Relaxed structures: C2/m CuAl(11-2) on Fm-3m TiN(100)

2 cells of CuAl(11-2) on 12 of TiN(100), with [132] along [010]; the film is strained by +0.7% and −0.8% in the plane and +0.0% along its normal. The learned potential PET-MAD placed the film on the substrate, for up to three pairs of terminations. DFT then relaxed up to 6 Å on each side of the interface, with the rest of the substrate held and the rest of the film rigid, and the same atoms of each slab alone.

The interface (50 Al, 50 Cu, 72 N and 72 Ti atoms), relaxed in r2SCAN+rVV10:
244
Lattice="-5.9858 5.9858 0 -8.9787 -8.9787 0 0 0 38.4" pbc="T T F"
N -8.977 -5.986 7.246
N -11.97 -2.993 7.246
N -8.977 -2.993 7.246
N -5.984 -2.993 7.246
N -11.97 0 7.246
N -8.977 0 7.246
N -5.984 0 7.246
N -2.992 0 7.246
N -8.977 2.992 7.246
N -5.984 2.992 7.246
N -2.991 2.993 7.246
N -5.984 5.985 7.246
Ti -10.475 -4.492 7.428
Ti -7.482 -4.492 7.428
Ti -13.468 -1.499 7.428
Ti -10.475 -1.499 7.428
Ti -7.482 -1.499 7.428
Ti -4.489 -1.499 7.428
Ti -10.475 1.494 7.428
Ti -7.482 1.494 7.428
Ti -4.489 1.494 7.428
Ti -1.496 1.494 7.428
Ti -7.482 4.487 7.428
Ti -4.489 4.487 7.428
Ti -8.981 -5.988 9.429
Ti -5.988 -5.988 9.429
N -10.475 -4.491 9.409
N -7.482 -4.491 9.409
Ti -11.974 -2.995 9.429
Ti -8.981 -2.995 9.429
Ti -5.988 -2.995 9.429
Ti -2.995 -2.995 9.429
N -13.468 -1.498 9.409
N -10.475 -1.498 9.409
N -7.482 -1.498 9.409
N -4.49 -1.498 9.409
Ti -8.981 -0.002 9.429
Ti -5.988 -0.002 9.429
Ti -2.995 -0.002 9.429
Ti -0.002 -0.002 9.429
N -10.475 1.495 9.409
N -7.482 1.495 9.409
N -4.49 1.495 9.409
N -1.497 1.495 9.409
Ti -5.988 2.991 9.429
Ti -2.995 2.991 9.429
N -7.483 4.488 9.409
N -4.49 4.488 9.409
Ti -7.485 -7.482 11.509
N -8.979 -5.987 11.539
N -5.986 -5.987 11.539
Ti -10.478 -4.49 11.509
Ti -7.485 -4.49 11.509
Ti -4.492 -4.49 11.509
N -11.972 -2.994 11.539
N -8.979 -2.994 11.539
N -5.986 -2.994 11.539
N -2.993 -2.994 11.539
Ti -10.478 -1.497 11.509
Ti -7.485 -1.497 11.509
Ti -4.492 -1.497 11.509
Ti -1.499 -1.497 11.509
N -8.979 -0.001 11.539
N -5.986 -0.001 11.539
N -2.993 -0.001 11.539
N 0 -0.001 11.539
Ti -7.485 1.496 11.509
Ti -4.492 1.496 11.509
Ti -1.499 1.496 11.509
N -5.986 2.992 11.539
N -2.993 2.992 11.539
Ti -4.492 4.489 11.509
N -10.473 -4.495 13.624
N -7.484 -4.493 13.619
N -4.492 -4.487 13.607
N -13.465 -1.5 13.62
N -10.475 -1.498 13.61
N -7.482 -1.493 13.633
N -4.49 -1.491 13.636
N -1.499 -1.497 13.623
N -7.487 1.502 13.621
N -4.491 1.497 13.62
N -1.494 1.491 13.628
N -4.489 4.489 13.611
Ti -11.973 -5.981 13.668
Ti -8.971 -6.008 13.655
Ti -11.98 -2.987 13.658
Ti -8.987 -2.992 13.657
Ti -5.983 -2.99 13.661
Ti -3.01 -2.977 13.654
Ti -11.965 -0.009 13.651
Ti -8.986 0.006 13.655
Ti -5.978 -0.009 13.669
Ti -3 0.012 13.665
Ti -5.98 2.985 13.653
Ti -5.978 5.977 13.651
Ti -13.457 -4.495 15.72
Ti -7.495 -4.501 15.732
Ti -4.495 -4.48 15.714
N -8.977 -2.993 15.732
Ti -13.469 -1.518 15.725
Ti -10.47 -1.503 15.714
Ti -1.496 -1.49 15.738
Ti -7.496 1.502 15.737
Ti -4.491 1.505 15.739
Ti -10.457 -7.489 15.751
N -8.968 -6.006 15.774
Ti -10.456 -4.507 15.768
N -11.96 -3.002 15.781
N -5.994 -2.983 15.757
N -3.008 -2.975 15.764
Ti -7.489 -1.483 15.773
Ti -4.509 -1.471 15.77
N -11.971 -0.01 15.78
N -8.99 0.007 15.769
N -5.995 0.013 15.793
N -2.999 0.01 15.795
N -5.989 2.997 15.77
N -2.984 2.983 15.775
N -5.977 5.974 15.774
Ti -8.991 -2.921 17.725
Ti -8.916 -6.121 17.841
N -10.423 -4.508 17.825
N -7.476 -4.516 17.767
N -4.522 -4.475 17.819
Ti -5.963 -3.047 17.797
Ti -3.076 -2.957 17.803
N -1.516 -1.491 17.797
Ti -11.923 -0.017 17.816
Ti -9.053 0.041 17.817
Ti -2.973 0.071 17.828
N -7.504 1.521 17.767
Ti -5.962 2.993 17.796
Ti -3.053 3.016 17.82
N -4.479 4.467 17.836
Ti -5.921 5.905 17.845
Ti -11.988 -2.96 17.868
N -13.428 -1.522 17.902
N -10.465 -1.503 17.861
Ti -6.003 0.066 17.868
N -4.497 1.522 17.892
N -1.466 1.464 17.887
N -7.508 -1.505 17.973
N -4.509 -1.441 17.989
Cu -7.821 1.716 19.625
Al -10.22 -4.468 19.696
Cu -7.657 -4.379 19.679
Cu -7.458 4.39 19.737
Cu -9.985 -7.966 20
Al -7.444 -1.948 19.991
Cu -13.375 -1.676 20.117
Al -4.68 -1.252 20.075
Cu -5.398 -3.559 20.45
Cu -12.218 -3.936 20.626
Al -9.666 0.6 20.77
Al -2.75 2.477 20.79
Cu -6.686 0.091 20.872
Cu -9.035 -5.999 21.018
Al -5.585 5.228 20.989
Cu -3.079 -2.806 21.118
Al -11.026 -1.799 21.205
Al -6.388 2.641 21.226
Al -6.56 -5.405 21.513
Cu -9.011 -3.521 21.576
Al -2.409 -0.26 21.567
Cu -4.589 0.909 21.673
Cu -8.651 -1.172 22.113
Cu -4.312 3.441 22.295
Cu -8.172 1.251 22.714
Al -9.078 -7.753 22.762
Cu -12.776 -3.201 22.846
Al -10.865 -4.946 22.928
Al -4.567 -3.528 22.855
Al -6.48 -0.508 23.202
Cu -8.444 -5.387 23.345
Cu -4.025 -1.007 23.28
Al -7.969 3.534 23.43
Cu -10.358 -2.477 23.561
Al -12.449 -1.008 23.55
Cu -5.899 2.07 23.648
Al -7.885 -2.908 23.74
Al -3.407 1.608 23.727
Cu -1.699 -0.155 24.139
Al -9.809 0.04 24.098
Cu -6.169 -4.714 24.18
Al -5.408 4.638 24.182
Cu -10.233 -6.717 24.738
Cu -5.713 -2.274 24.724
Cu -9.751 -4.323 25.294
Al -12.072 -3.109 25.329
Cu -5.262 0.166 25.294
Al -7.582 1.38 25.329
Al -8.029 -6.086 25.712
Al -3.54 -1.597 25.712
Cu -11.53 -0.597 25.833
Cu -7.041 3.892 25.833
Al -9.486 -2.068 25.997
Al -4.997 2.421 25.997
Cu -7.441 -3.54 26.153
Cu -2.951 0.949 26.153
Al -4.958 -4.039 26.278
Al -0.468 0.45 26.278
Al -11.369 -5.511 26.648
Al -6.88 -1.022 26.648
Cu -9.206 0.188 26.694
Cu -4.717 4.677 26.694
Cu -13.215 -1.885 27.187
Cu -8.725 2.605 27.187
Cu -6.763 -5.418 27.769
Cu -2.274 -0.929 27.769
Al -9.08 -4.271 27.866
Al -4.591 0.219 27.866
Cu -8.563 -1.731 28.289
Al -11.042 -1.202 28.257
Cu -4.074 2.758 28.289
Al -6.553 3.288 28.257
Al -6.467 -3.154 28.472
Al -1.978 1.336 28.472
Cu -10.46 1.324 28.673
Cu -5.97 5.813 28.673
Al -12.5 -3.609 28.823
Al -8.01 0.881 28.823
Cu -10.802 -5.386 29.2
Cu -6.313 -0.897 29.2
Al -8.047 -6.855 29.301
Al -3.558 -2.366 29.301
Cu -10.166 -3.018 29.79
Cu -5.677 1.471 29.79
Cu -9.745 -0.583 30.297
Cu -5.256 3.906 30.297
Al -6.23 -5.126 30.455
Al -1.741 -0.636 30.455
Cu -9.981 -7.244 30.757
Cu -5.492 -2.755 30.757
Al -7.945 -2.311 30.758
Al -3.455 2.178 30.758
Al -9.04 -4.887 30.877
Al -4.551 -0.397 30.877
Cu -12.013 -4.264 31.142
Al -11.814 -1.728 31.057
Cu -7.524 0.225 31.142
Al -7.325 2.762 31.057
Al -14.158 -2.856 31.251
Al -9.668 1.634 31.251

The strained slab of C2/m CuAl(11-2) alone (50 Al and 50 Cu atoms), relaxed in r2SCAN+rVV10:
100
Lattice="-5.9858 5.9858 0 -8.9787 -8.9787 0 0 0 25.6" pbc="T T F"
Cu -7.787 2.011 6.85
Cu -12.277 -2.478 6.85
Cu -11.649 -0.039 7.355
Cu -7.16 4.451 7.354
Cu -9.6 -8.136 7.851
Al -13.864 -3.941 7.934
Cu -5.111 -3.647 7.851
Al -9.375 0.548 7.933
Al -7.258 -2.326 8.067
Al -2.768 2.163 8.067
Al -9.291 -5.755 8.17
Cu -11.393 -4.366 8.198
Al -4.801 -1.266 8.171
Cu -6.904 0.123 8.198
Cu -7.392 -7.243 8.596
Cu -2.902 -2.755 8.596
Al -10.827 -1.889 8.646
Al -6.338 2.601 8.646
Al -6.837 -4.794 9.092
Al -2.347 -0.305 9.092
Cu -9.123 -3.59 9.151
Cu -4.633 0.899 9.151
Cu -8.694 -1.127 9.67
Cu -4.205 3.363 9.67
Cu -12.69 -3.219 10.192
Cu -8.2 1.27 10.191
Al -9.028 -7.969 10.28
Al -4.539 -3.479 10.28
Al -10.925 -4.975 10.579
Al -6.436 -0.486 10.579
Cu -8.488 -5.487 10.8
Cu -3.999 -0.997 10.801
Al -12.396 -0.954 10.899
Al -7.907 3.535 10.899
Cu -10.353 -2.414 11.105
Cu -5.864 2.076 11.105
Al -7.876 -2.915 11.2
Al -3.386 1.575 11.2
Al -9.809 0.095 11.604
Al -5.319 4.584 11.604
Cu -6.159 -4.683 11.658
Cu -1.67 -0.194 11.658
Cu -10.197 -6.74 12.208
Cu -5.708 -2.25 12.208
Cu -9.722 -4.321 12.76
Al -12.042 -3.107 12.794
Cu -5.232 0.168 12.76
Al -7.553 1.382 12.794
Al -8 -6.084 13.178
Al -3.51 -1.595 13.178
Cu -11.501 -0.596 13.299
Cu -7.011 3.894 13.299
Al -9.457 -2.066 13.462
Al -4.967 2.423 13.462
Cu -7.411 -3.538 13.619
Cu -2.922 0.951 13.619
Al -9.418 -8.527 13.744
Al -4.928 -4.037 13.744
Al -11.339 -5.509 14.114
Al -6.85 -1.02 14.114
Cu -9.177 0.19 14.159
Cu -4.687 4.679 14.159
Cu -13.185 -1.883 14.653
Cu -8.695 2.607 14.653
Cu -6.733 -5.416 15.235
Cu -2.244 -0.927 15.235
Al -9.05 -4.269 15.331
Al -4.561 0.221 15.331
Al -11.013 -1.2 15.723
Al -6.523 3.289 15.723
Cu -8.533 -1.729 15.754
Cu -4.044 2.76 15.754
Al -6.437 -3.152 15.938
Al -1.948 1.338 15.938
Cu -10.43 1.326 16.139
Cu -5.941 5.815 16.139
Al -12.47 -3.607 16.289
Al -7.981 0.883 16.289
Cu -10.772 -5.384 16.665
Cu -6.283 -0.895 16.665
Al -8.018 -6.853 16.767
Al -3.529 -2.364 16.767
Cu -10.136 -3.016 17.256
Cu -5.647 1.473 17.256
Cu -9.715 -0.581 17.763
Cu -5.226 3.908 17.763
Al -6.2 -5.124 17.921
Al -1.711 -0.635 17.921
Cu -9.951 -7.243 18.223
Cu -5.462 -2.753 18.223
Al -7.915 -2.309 18.223
Al -3.426 2.18 18.223
Al -9.01 -4.885 18.342
Al -4.521 -0.395 18.342
Al -11.784 -1.726 18.523
Al -7.295 2.764 18.523
Cu -11.983 -4.262 18.608
Cu -7.494 0.227 18.608
Al -14.128 -2.854 18.716
Al -9.639 1.636 18.716

The interface (50 Al, 50 Cu, 72 N and 72 Ti atoms), relaxed in r2SCAN+rVV10:
244
Lattice="-5.9858 5.9858 0 -8.9787 -8.9787 0 0 0 38.4" pbc="T T F"
N -8.977 -5.986 7.149
N -11.97 -2.993 7.149
N -8.977 -2.993 7.149
N -5.984 -2.993 7.149
N -11.97 0 7.149
N -8.977 0 7.149
N -5.984 0 7.149
N -2.992 0 7.149
N -8.977 2.992 7.149
N -5.984 2.992 7.149
N -2.991 2.993 7.149
N -5.984 5.985 7.149
Ti -10.475 -4.492 7.332
Ti -7.482 -4.492 7.332
Ti -13.468 -1.499 7.332
Ti -10.475 -1.499 7.332
Ti -7.482 -1.499 7.332
Ti -4.489 -1.499 7.332
Ti -10.475 1.494 7.332
Ti -7.482 1.494 7.332
Ti -4.489 1.494 7.332
Ti -1.496 1.494 7.332
Ti -7.482 4.487 7.332
Ti -4.489 4.487 7.332
Ti -8.981 -5.988 9.333
Ti -5.988 -5.988 9.333
N -10.475 -4.491 9.313
N -7.482 -4.491 9.313
Ti -11.974 -2.995 9.333
Ti -8.981 -2.995 9.333
Ti -5.988 -2.995 9.333
Ti -2.995 -2.995 9.333
N -13.468 -1.498 9.313
N -10.475 -1.498 9.313
N -7.482 -1.498 9.313
N -4.49 -1.498 9.313
Ti -8.981 -0.002 9.333
Ti -5.988 -0.002 9.333
Ti -2.995 -0.002 9.333
Ti -0.002 -0.002 9.333
N -10.475 1.495 9.313
N -7.482 1.495 9.313
N -4.49 1.495 9.313
N -1.497 1.495 9.313
Ti -5.988 2.991 9.333
Ti -2.995 2.991 9.333
N -7.483 4.488 9.313
N -4.49 4.488 9.313
Ti -7.485 -7.482 11.413
N -8.979 -5.987 11.442
N -5.986 -5.987 11.442
Ti -10.478 -4.49 11.413
Ti -7.485 -4.49 11.413
Ti -4.492 -4.49 11.413
N -11.972 -2.994 11.442
N -8.979 -2.994 11.442
N -5.986 -2.994 11.442
N -2.993 -2.994 11.442
Ti -10.478 -1.497 11.413
Ti -7.485 -1.497 11.413
Ti -4.492 -1.497 11.413
Ti -1.499 -1.497 11.413
N -8.979 -0.001 11.442
N -5.986 -0.001 11.442
N -2.993 -0.001 11.442
N 0 -0.001 11.442
Ti -7.485 1.496 11.413
Ti -4.492 1.496 11.413
Ti -1.499 1.496 11.413
N -5.986 2.992 11.442
N -2.993 2.992 11.442
Ti -4.492 4.489 11.413
N -7.484 -7.481 13.537
N -10.477 -4.488 13.516
N -7.481 -4.488 13.523
N -4.491 -4.49 13.525
N -10.472 -1.498 13.532
N -7.484 -1.497 13.533
N -4.494 -1.492 13.512
N -1.498 -1.489 13.531
N -7.485 1.499 13.513
N -4.493 1.501 13.528
N -1.501 1.499 13.521
N -4.495 4.492 13.526
Ti -8.983 -8.971 13.566
Ti -11.973 -5.982 13.557
Ti -8.987 -5.979 13.561
Ti -5.997 -5.979 13.566
Ti -11.964 -2.997 13.567
Ti -8.973 -3.004 13.565
Ti -5.983 -2.99 13.557
Ti -2.997 -2.988 13.558
Ti -8.979 -0.002 13.567
Ti -5.988 0.003 13.565
Ti -2.992 -0.004 13.557
Ti -5.997 3.005 13.561
Ti -13.471 -4.464 15.636
Ti -10.479 -4.496 15.631
Ti -7.478 -4.5 15.625
Ti -4.497 -1.487 15.611
N -11.964 -0.003 15.635
Ti -7.495 1.503 15.615
Ti -1.502 1.501 15.627
N -3.005 2.997 15.647
Ti -7.479 -7.478 15.684
N -8.981 -5.992 15.692
N -11.969 -2.991 15.681
N -8.969 -2.994 15.662
N -5.985 -2.991 15.666
N -2.998 -2.983 15.669
Ti -10.473 -1.499 15.668
Ti -7.471 -1.484 15.68
Ti -1.513 -1.48 15.662
N -8.977 -0.002 15.671
N -5.992 0.012 15.676
N -3.007 0.013 15.657
N -0.009 0.01 15.677
Ti -10.466 1.49 15.665
Ti -4.509 1.505 15.661
N -5.996 3.012 15.657
Ti -8.971 -8.903 17.708
Ti -11.95 -5.969 17.686
Ti -6.049 -5.966 17.654
N -13.492 -4.462 17.743
N -7.479 -4.498 17.744
Ti -11.948 -3.087 17.737
Ti -8.954 -3.1 17.701
Ti -3.022 -2.977 17.735
Ti -5.916 -2.933 17.73
N -10.461 -1.511 17.739
N -4.487 -1.463 17.727
Ti -5.984 0.036 17.724
Ti -3.061 -0.025 17.685
Ti -8.889 0.072 17.732
N -7.478 1.534 17.712
N -1.531 1.483 17.737
Ti -6.046 3.006 17.671
Ti -9.057 -5.964 17.792
N -10.475 -4.501 17.758
N -7.461 -1.507 17.848
N -1.504 -1.47 17.826
N -10.48 1.487 17.767
N -4.522 1.543 17.818
N -13.456 -1.498 17.877
Al -10.308 -1.573 19.622
Al -4.781 -4.739 19.744
Cu -7.245 -4.538 19.769
Al -1.383 -1.232 19.805
Cu -2.034 1.142 19.806
Al -4.566 1.88 19.793
Cu -4.596 4.484 19.791
Al -7.334 -1.624 19.867
Al -13.158 -1.364 19.884
Al -11.382 -5.473 20.407
Cu -8.828 0.132 20.441
Cu -5.061 -2.476 20.565
Al -8.508 2.562 20.641
Cu -9.181 -6.351 20.652
Cu -6.421 0.641 20.829
Al -9.22 -3.852 20.886
Cu -11.708 -3.101 20.887
Al -3.889 -0.324 20.982
Cu -6.157 3.289 21.338
Cu -14.648 -2.914 21.49
Cu -10.707 -0.925 21.851
Al -6.579 -3.456 22.15
Al -1.866 1.277 22.24
Cu -10.15 1.416 22.223
Al -13.072 -4.724 22.506
Cu -10.446 -5.238 22.698
Cu -5.899 -0.987 22.667
Al -8.376 -0.382 22.666
Al -8.292 -6.77 22.823
Al -3.864 -2.326 22.863
Al -5.343 1.589 23.013
Cu -7.767 2.181 22.989
Cu -12.369 -2.223 23.112
Al -9.928 -2.736 23.227
Al -7.178 4.71 23.345
Cu -3.513 -0.043 23.515
Al -5.825 -5.666 23.615
Cu -8.191 -4.509 23.612
Cu -3.203 2.41 24.084
Cu -7.646 -2.128 24.161
Cu -11.711 -4.171 24.649
Al -14.032 -2.951 24.701
Cu -7.16 0.32 24.683
Al -9.477 1.545 24.726
Al -9.946 -5.923 25.113
Al -5.457 -1.434 25.113
Cu -7.462 -6.42 25.234
Cu -2.972 -1.931 25.234
Al -11.403 -1.905 25.398
Al -6.914 2.584 25.398
Cu -9.358 -3.377 25.554
Cu -4.869 1.112 25.554
Al -6.875 -3.877 25.679
Al -2.386 0.613 25.679
Al -8.814 -0.868 26.058
Cu -11.135 0.351 26.097
Al -4.324 3.621 26.058
Cu -6.645 4.84 26.097
Cu -9.151 -7.705 26.621
Cu -4.662 -3.215 26.621
Cu -8.69 -5.264 27.167
Al -11.025 -4.072 27.236
Cu -4.2 -0.775 27.167
Al -6.536 0.418 27.236
Al -12.952 -1.056 27.642
Al -8.463 3.433 27.642
Cu -10.469 -1.567 27.725
Cu -5.98 2.923 27.725
Al -8.456 -3.029 27.946
Al -3.967 1.46 27.946
Cu -6.362 -4.478 28.036
Cu -1.873 0.012 28.036
Al -14.374 -3.477 28.188
Al -9.885 1.013 28.188
Al -10.337 -6.502 28.515
Al -5.847 -2.013 28.515
Cu -12.638 -5.252 28.604
Cu -8.149 -0.763 28.604
Cu -12.079 -2.855 29.18
Cu -7.589 1.634 29.18
Al -8.007 -5.18 29.698
Al -3.518 -0.69 29.698
Cu -11.687 -0.389 29.675
Cu -7.197 4.1 29.675
Al -9.916 -1.997 30.246
Al -5.427 2.492 30.246
Cu -7.497 -2.683 30.26
Cu -3.008 1.806 30.26
Cu -9.441 0.421 30.515
Cu -4.951 4.91 30.515
Al -5.582 -4.199 30.61
Al -1.093 0.29 30.61
Al -13.601 -1.649 30.66
Al -9.112 2.84 30.66
Al -11.512 -4.685 30.813
Al -7.023 -0.196 30.813
Cu -9.717 -6.358 30.961
Cu -5.228 -1.869 30.961
Cu -9.269 -3.997 31.359
Cu -4.779 0.492 31.359

The strained slab of C2/m CuAl(11-2) alone (50 Al and 50 Cu atoms), relaxed in r2SCAN+rVV10:
100
Lattice="-5.9858 5.9858 0 -8.9787 -8.9787 0 0 0 25.6" pbc="T T F"
Cu -7.07 -3.352 7.032
Cu -2.58 1.137 7.032
Al -11.188 -5.515 7.327
Al -5.487 -5.124 7.303
Al -9.145 -2.157 7.339
Al -6.699 -1.025 7.327
Al -0.997 -0.634 7.303
Al -4.655 2.332 7.339
Cu -13.36 -4.099 7.449
Cu -8.87 0.391 7.449
Cu -9.308 -7.154 7.698
Cu -4.819 -2.664 7.698
Al -12.884 -1.6 7.788
Al -8.394 2.89 7.788
Al -8.639 -4.799 8.079
Al -4.149 -0.309 8.079
Cu -11.112 -3.349 8.279
Cu -6.623 1.14 8.279
Cu -10.669 -0.928 8.76
Cu -6.18 3.562 8.76
Al -6.502 -3.228 9.443
Cu -14.606 -3.028 9.385
Al -2.013 1.261 9.443
Cu -10.117 1.461 9.385
Al -12.862 -4.806 9.741
Al -8.373 -0.317 9.741
Cu -10.405 -5.245 9.909
Cu -5.916 -0.755 9.909
Al -8.382 -6.742 10.047
Al -3.893 -2.252 10.047
Al -9.825 -2.729 10.319
Cu -12.305 -2.212 10.261
Al -5.335 1.761 10.319
Cu -7.815 2.277 10.261
Al -5.795 -5.699 10.711
Al -1.306 -1.21 10.711
Cu -8.098 -4.488 10.774
Cu -3.609 0.001 10.774
Cu -7.661 -2.055 11.367
Cu -3.172 2.434 11.367
Cu -11.672 -4.128 11.882
Al -14.004 -2.921 11.907
Cu -7.183 0.361 11.882
Al -9.515 1.568 11.907
Al -9.94 -5.887 12.315
Al -5.451 -1.398 12.315
Cu -7.456 -6.385 12.436
Cu -2.966 -1.895 12.436
Al -11.397 -1.87 12.6
Al -6.908 2.62 12.6
Cu -9.352 -3.341 12.756
Cu -4.863 1.148 12.756
Al -6.869 -3.841 12.881
Al -2.38 0.649 12.881
Al -8.808 -0.832 13.26
Cu -11.129 0.387 13.299
Al -4.318 3.657 13.26
Cu -6.639 4.876 13.299
Cu -9.145 -7.669 13.823
Cu -4.656 -3.179 13.823
Cu -8.684 -5.229 14.369
Al -11.02 -4.036 14.438
Cu -4.194 -0.739 14.369
Al -6.53 0.453 14.438
Al -12.946 -1.02 14.845
Al -8.457 3.469 14.845
Cu -10.463 -1.531 14.927
Cu -5.974 2.958 14.927
Al -8.45 -2.994 15.148
Al -3.961 1.496 15.148
Cu -6.356 -4.442 15.238
Cu -1.867 0.048 15.238
Al -14.368 -3.441 15.39
Al -9.879 1.048 15.39
Al -10.331 -6.467 15.717
Al -5.841 -1.977 15.717
Cu -12.632 -5.217 15.806
Cu -8.143 -0.727 15.806
Cu -12.073 -2.819 16.383
Cu -7.583 1.67 16.383
Al -8.001 -5.144 16.9
Al -3.512 -0.655 16.9
Cu -11.681 -0.353 16.877
Cu -7.191 4.136 16.877
Al -9.91 -1.962 17.448
Al -5.421 2.528 17.448
Cu -7.491 -2.647 17.462
Cu -3.002 1.842 17.462
Cu -9.435 0.456 17.717
Cu -4.945 4.946 17.717
Al -5.577 -4.163 17.812
Al -1.087 0.326 17.812
Al -7.61 -7.599 17.862
Al -3.12 -3.11 17.862
Al -11.507 -4.65 18.015
Al -7.017 -0.16 18.015
Cu -9.711 -6.323 18.163
Cu -5.222 -1.833 18.163
Cu -9.263 -3.962 18.561
Cu -4.773 0.528 18.561
